Relaxed structures from a DFT study of the gas-phase reaction Al(CH3)3 + cyclo[CH2SiH2CH2SiH2] → Al(CH2SiH2CH2SiH2CH3)(CH3)2; second reactant: a molecular model of a carbosilane ring of two Si, surface modeled: a low-k organosilicate

They can include metastable forms and fragments. Learned potentials proposed many of the starting structures.

A free molecule (1 Al, 5 C, 17 H and 2 Si atoms, singlet), relaxed in ωB97X-D3(BJ):
25
pbc="F F F"
Al 1.499 0.525 -0.023
C 1.049 0.002 -1.868
H 1.071 0.917 -2.486
H 1.795 -0.701 -2.273
Si -0.635 -0.739 -1.986
H -1.175 -0.842 -3.374
H -0.622 -2.126 -1.425
C -1.819 0.268 -0.924
H -1.698 1.335 -1.165
H -2.866 -0.013 -1.12
Si -1.432 -0.07 0.858
H 0.048 -0.393 0.97
H -1.642 1.084 1.767
C -2.299 -1.595 1.487
H -2.093 -2.454 0.831
H -1.974 -1.849 2.507
H -3.389 -1.43 1.506
C 2.866 -0.478 0.959
H 2.815 -0.31 2.048
H 3.877 -0.171 0.634
H 2.793 -1.565 0.782
C 1.017 2.356 0.498
H 1.783 3.058 0.119
H 0.053 2.699 0.086
H 0.977 2.492 1.592
